Relaxed surfaces of InTiTaO6 (P312)

Miller indices refer to the conventional cell with roughly a = 5.1 Å, c = 4.6 Å. A slab's termination, or an adsorbate's site, needn't be the most stable one. Unless it was free, the lattice is the bulk crystal's, which may come from another functional.

A (10-11) slab (4 In, 24 O, 4 Ta and 4 Ti atoms), relaxed in r2SCAN with the first 15 atoms held:
36
Lattice="5.138 0 0 2.569 6.3855 0 0 0 26.8818" pbc="T T F"
O 5.894 5.489 10.998
Ti 5.138 3.71 11.318
O 4.243 1.986 11.581
In 0 0 11.85
O 3.487 4.409 12.109
Ta 2.569 2.676 12.382
O 1.813 0.878 12.721
O 6.033 3.496 13.049
O 6.789 6.183 13.833
O 3.325 2.388 14.189
Ti 2.569 0.609 14.51
O 4.243 5.27 14.773
In 5.138 3.285 15.041
O 0.918 1.309 15.301
Ta 2.569 5.961 15.573
O 4.135 5.853 7.542
O 0.969 2.129 7.82
Ti 0.253 0.607 8.29
O 6.875 4.962 8.336
O 3.548 1.08 8.735
In 2.579 3.037 8.767
Ta 5.265 5.663 9.023
O 4.405 3.905 9.528
O 1 0.235 9.922
O 1.644 2.864 10.681
O 1.765 4.23 16.054
O 3.475 0.458 16.229
O 4.15 3.089 16.996
O 3.296 5.813 17.449
Ti 2.398 4.134 17.982
In 2.555 0.304 18.124
O 1.606 2.285 18.278
Ta 4.88 2.801 18.645
O 5.944 4.724 18.651
O 4.148 1.189 19.147
O 3.533 3.923 19.421

A (0001) slab (6 In, 36 O, 6 Ta and 6 Ti atoms), relaxed in r2SCAN:
54
Lattice="5.138 0 0 0 8.8992 0 0 0 28.6398" pbc="T T F"
O 4.127 7.195 8.526
In 0.036 8.885 8.469
O 2.025 0.005 8.561
O 4.157 1.7 8.551
O 1.575 2.708 8.638
O 4.503 4.414 8.609
O 1.586 6.22 8.63
Ti 0.05 3.028 9.56
Ta 0.012 5.847 9.625
Ti 2.527 7.333 9.742
Ta 2.565 1.57 9.822
O 0.864 1.455 10.737
O 0.804 4.443 10.746
O 0.866 7.441 10.706
O 3.46 8.892 10.663
O 3.488 2.926 10.786
O 3.463 6.024 10.757
In 2.58 4.475 12.007
In 5.124 8.878 12.07
O 4.242 1.575 13.268
O 1.654 2.886 13.255
O 4.383 4.44 13.259
O 1.67 6.037 13.26
O 4.21 7.33 13.276
O 1.827 8.883 13.267
Ta 2.559 1.484 14.324
Ti 5.135 2.969 14.289
Ta 0.01 5.934 14.316
Ti 2.572 7.419 14.351
O 0.899 1.587 15.38
O 3.497 2.88 15.364
O 0.742 4.434 15.373
O 3.465 6.024 15.372
O 0.915 7.336 15.385
O 3.324 8.89 15.381
In 5.127 0.026 16.633
In 2.583 4.429 16.57
O 4.244 1.574 17.883
O 1.703 2.992 17.934
O 1.705 5.905 17.902
O 4.219 7.375 17.853
O 1.765 8.893 17.893
O 4.247 4.443 17.977
Ta 0.004 6.02 18.818
Ti 0.042 2.883 18.898
Ta 2.557 1.397 19.015
Ti 2.518 7.478 19.08
O 0.983 1.77 20.01
O 0.994 7.157 20.001
O 3.204 8.863 20.031
O 3.58 2.745 20.113
O 0.544 4.455 20.079
O 3.55 6.15 20.089
In 2.533 4.435 20.171

A (10-12) slab (5 In, 30 O, 5 Ta and 5 Ti atoms), relaxed in r2SCAN with the first 17 atoms held:
45
Lattice="5.138 0 0 0 10.0086 0 0 0 24.9174" pbc="T T F"
O 0.895 0.836 10.632
O 1.674 5.924 10.795
Ti 2.569 7.642 11.095
O 3.325 9.431 11.359
O 4.382 4.51 11.522
Ta 0 6.323 11.774
O 0.918 8.053 12.068
O 1.651 3.133 12.231
In 0 0 12.453
O 3.464 6.888 12.668
O 4.243 1.968 12.831
Ti 0 3.685 13.131
O 0.756 5.474 13.395
O 1.813 0.554 13.558
Ta 2.569 2.367 13.81
O 3.487 4.096 14.104
O 4.22 9.185 14.268
O 4.763 2.757 7.246
O 0.322 6.205 7.551
O 1.578 0.874 8.144
Ta 4.946 4.448 8.089
In 0.055 7.978 8.58
O 4.247 9.851 8.587
Ti 0.034 1.577 8.698
O 3.29 4.694 8.719
O 0.75 3.484 9.387
O 1.915 8.427 9.413
Ta 2.529 0.355 9.786
O 3.509 1.992 9.862
O 4.21 7.05 10.177
In 2.564 3.909 10.524
In 2.591 6.125 14.502
O 0.884 2.964 14.664
O 1.645 8.054 14.986
Ti 2.649 9.644 15.157
O 3.243 1.597 15.48
O 4.405 6.566 15.534
O 1.77 5.264 16.181
Ta 5.133 8.378 16.16
O 0.879 0.178 16.308
In 5.107 2.051 16.363
O 3.505 9.136 16.732
Ti 0.209 5.507 16.834
O 4.814 3.814 17.309
O 0.447 7.272 17.6

A (11-22) slab (6 In, 36 O, 6 Ta and 6 Ti atoms), relaxed in r2SCAN:
54
Lattice="6.8829 0 0 0 8.8992 0 0 0 24.0127" pbc="T T F"
O 5.997 0.031 7.303
O 1.785 0.006 7.547
O 5.904 6.259 7.536
O 5.84 2.683 7.595
In 3.966 0.01 7.92
Ta 0.438 1.519 7.927
O 1.689 2.861 7.93
O 1.704 6.051 7.949
Ti 0.542 7.32 7.875
O 4.064 4.456 9.058
O 3.93 1.597 9.249
Ti 5.264 3.015 9.308
In 1.875 4.446 9.314
Ta 5.354 5.946 9.302
O 3.932 7.328 9.259
O 6.786 7.362 9.645
O 6.777 1.496 9.695
O 6.569 4.434 9.655
O 2.194 8.886 10.832
O 2.058 2.897 10.985
O 2.084 6 10.953
Ta 3.449 1.477 11.212
Ti 3.492 7.392 11.208
O 4.826 2.874 11.278
O 4.821 6.039 11.293
In 0.031 8.873 11.265
O 4.729 8.885 11.428
O 0.236 4.435 12.585
O 0.144 1.589 12.72
In 4.934 4.423 12.748
O 0.139 7.324 12.734
Ti 1.473 2.943 12.805
Ta 1.516 5.926 12.801
O 2.907 7.347 13.027
O 2.881 1.551 13.06
O 2.771 4.436 13.181
O 5.071 5.946 14.318
O 5.063 2.912 14.367
O 5.279 8.884 14.357
Ta 6.494 1.496 14.711
Ti 6.585 7.464 14.705
In 3.09 8.895 14.699
O 1.033 2.878 14.754
O 1.035 6.046 14.764
O 0.901 0.007 14.955
O 3.261 1.601 16.064
Ti 4.423 2.871 16.138
In 0.999 4.46 16.093
Ta 4.528 5.968 16.086
O 3.276 7.31 16.083
O 6.008 7.133 16.418
O 5.944 1.809 16.476
O 3.18 4.455 16.466
O 5.851 4.48 16.71
